Relaxed surfaces of Y2Ti2O5S2 (I4/mmm)

Miller indices refer to the conventional cell with roughly a = 3.8 Å, c = 23.1 Å. A slab's termination, or an adsorbate's site, needn't be the most stable one. Unless it was free, the lattice is the bulk crystal's, which may come from another functional.

A (001) slab (5 O, 2 S, 2 Ti and 2 Y atoms), relaxed in r2SCAN:
11
Lattice="3.7697 0 0 0 3.7697 0 0 0 24.7012" pbc="T T F"
S 0 0 7.616
Y 1.885 1.885 8.581
O 1.885 0 10.087
O 0 1.885 10.087
Ti 0 0 10.55
O 0 0 12.351
Ti 0 0 14.151
O 1.885 0 14.615
O 0 1.885 14.615
Y 1.885 1.885 16.121
S 0 0 17.086

A (001) slab (10 O, 4 S, 4 Ti and 4 Y atoms), relaxed in r2SCAN with the first 12 atoms held:
22
Lattice="3.7697 0 0 0 3.7697 0 0 0 36.1837" pbc="T T F"
O 0 0 12.351
Ti 0 0 14.149
O 1.885 0 14.627
O 0 1.885 14.627
Y 1.885 1.885 16.165
S 0 0 17.051
S 1.885 1.885 19.132
Y 0 0 20.019
O 1.885 0 21.557
O 0 1.885 21.557
Ti 1.885 1.885 22.035
O 1.885 1.885 23.833
S 0 0 7.616
Y 1.885 1.885 8.581
O 1.885 0 10.087
O 0 1.885 10.087
Ti 0 0 10.55
Ti 1.885 1.885 25.634
O 1.885 0 26.097
O 0 1.885 26.097
Y 0 0 27.603
S 1.885 1.885 28.568
